Relaxed structures: Tl(0001) on Al-ended Ti2AlC(0001) (211 MAX structure)

The metal film is strained to fit the substrate, and the learned potential PET-MAD placed it. DFT then relaxed the substrate's upper half and the film's two nearest planes, with the rest of the film rigid.

The strained film alone (28 Tl atoms), relaxed in r2SCAN+rVV10:
28
Lattice="-4.5741 -7.9226 0 9.1483 0 0 0 0 33.5431" pbc="T T F"
Tl 0.337 -4.952 19.846
Tl 6.902 -2.695 19.849
Tl 1.042 -1.504 19.849
Tl 2.979 -7.211 19.877
Tl -2.909 -6.033 19.854
Tl 3.572 -3.795 19.853
Tl 4.304 -0.435 19.87
Tl -4.219 -7.577 22.56
Tl -0.953 -6.452 22.564
Tl 2.306 -5.323 22.56
Tl 5.571 -4.184 22.559
Tl -0.295 -3.052 22.554
Tl 2.967 -1.923 22.575
Tl 6.242 -0.797 22.564
Tl 2.962 -7.209 25.162
Tl -2.919 -6.078 25.162
Tl 0.349 -4.946 25.162
Tl 3.616 -3.814 25.162
Tl 6.883 -2.682 25.162
Tl 1.002 -1.55 25.162
Tl 4.269 -0.419 25.162
Tl -4.226 -7.587 27.92
Tl -0.958 -6.455 27.92
Tl 2.309 -5.323 27.92
Tl 5.576 -4.191 27.92
Tl -0.305 -3.059 27.92
Tl 2.962 -1.928 27.92
Tl 6.23 -0.796 27.92

The substrate's slab alone (18 Al, 18 C and 36 Ti atoms), relaxed in r2SCAN+rVV10:
72
Lattice="-4.5741 -7.9226 0 9.1483 0 0 0 0 33.5431" pbc="T T F"
Ti -1.525 -6.162 5.5
Ti 1.524 -6.162 5.5
Ti 4.574 -6.162 5.5
Ti -0.001 -3.521 5.5
Ti 3.049 -3.521 5.5
Ti 6.098 -3.521 5.5
Ti 1.524 -0.88 5.5
Ti 4.574 -0.88 5.5
Ti 7.623 -0.88 5.5
C -3.05 -5.282 6.618
C -0.001 -5.282 6.618
C 3.049 -5.282 6.618
C -1.525 -2.641 6.618
C 1.524 -2.641 6.618
C 4.574 -2.641 6.618
C -0.001 0 6.618
C 3.049 0 6.618
C 6.098 0 6.618
Ti -3.05 -7.043 7.792
Ti -0.001 -7.043 7.792
Ti 3.049 -7.043 7.792
Ti -1.525 -4.402 7.792
Ti 1.524 -4.402 7.792
Ti 4.573 -4.402 7.792
Ti -0.001 -1.761 7.792
Ti 3.049 -1.761 7.792
Ti 6.098 -1.761 7.792
Al -1.525 -6.162 10.059
Al 1.525 -6.162 10.059
Al 4.574 -6.162 10.059
Al 0 -3.521 10.059
Al 3.049 -3.521 10.059
Al 6.099 -3.521 10.059
Al 1.525 -0.88 10.059
Al 4.574 -0.88 10.059
Al 7.624 -0.88 10.059
Ti -3.049 -7.042 12.334
Ti 0 -7.042 12.334
Ti 3.049 -7.042 12.334
Ti -1.525 -4.401 12.334
Ti 1.525 -4.401 12.334
Ti 4.574 -4.401 12.334
Ti 0 -1.76 12.334
Ti 3.049 -1.76 12.334
Ti 6.099 -1.76 12.334
C -3.05 -5.282 13.472
C 0 -5.282 13.472
C 3.049 -5.282 13.472
C -1.525 -2.641 13.472
C 1.524 -2.641 13.472
C 4.574 -2.641 13.472
C 0 0 13.472
C 3.049 0 13.472
C 6.098 0 13.472
Ti -1.525 -6.162 14.634
Ti 1.524 -6.162 14.634
Ti 4.574 -6.162 14.634
Ti -0.001 -3.521 14.634
Ti 3.049 -3.521 14.634
Ti 6.098 -3.521 14.634
Ti 1.524 -0.88 14.634
Ti 4.573 -0.88 14.634
Ti 7.623 -0.88 14.634
Al -3.05 -7.042 16.864
Al 0 -7.042 16.864
Al 3.049 -7.042 16.864
Al -1.525 -4.401 16.864
Al 1.524 -4.401 16.864
Al 4.574 -4.401 16.864
Al 0 -1.76 16.864
Al 3.049 -1.76 16.864
Al 6.098 -1.76 16.864

The strained film alone (28 Tl atoms), relaxed in r2SCAN+rVV10:
28
Lattice="-4.5741 -7.9226 0 9.1483 0 0 0 0 33.5431" pbc="T T F"
Tl 2.965 -7.217 19.38
Tl -2.916 -6.085 19.38
Tl 0.351 -4.954 19.38
Tl 3.618 -3.822 19.38
Tl 6.886 -2.69 19.38
Tl 1.005 -1.558 19.38
Tl 4.272 -0.426 19.38
Tl -4.223 -7.593 22.082
Tl -0.955 -6.461 22.082
Tl 2.312 -5.329 22.082
Tl 5.579 -4.198 22.082
Tl -0.302 -3.066 22.082
Tl 2.965 -1.934 22.082
Tl 6.233 -0.802 22.082
Tl 2.966 -7.216 24.673
Tl -2.916 -6.084 24.673
Tl 0.352 -4.952 24.673
Tl 3.619 -3.82 24.673
Tl 6.886 -2.689 24.673
Tl 1.005 -1.557 24.673
Tl 4.272 -0.425 24.673
Tl -4.222 -7.593 27.431
Tl -0.955 -6.461 27.431
Tl 2.312 -5.33 27.431
Tl 5.579 -4.198 27.431
Tl -0.302 -3.066 27.431
Tl 2.965 -1.934 27.431
Tl 6.233 -0.802 27.431
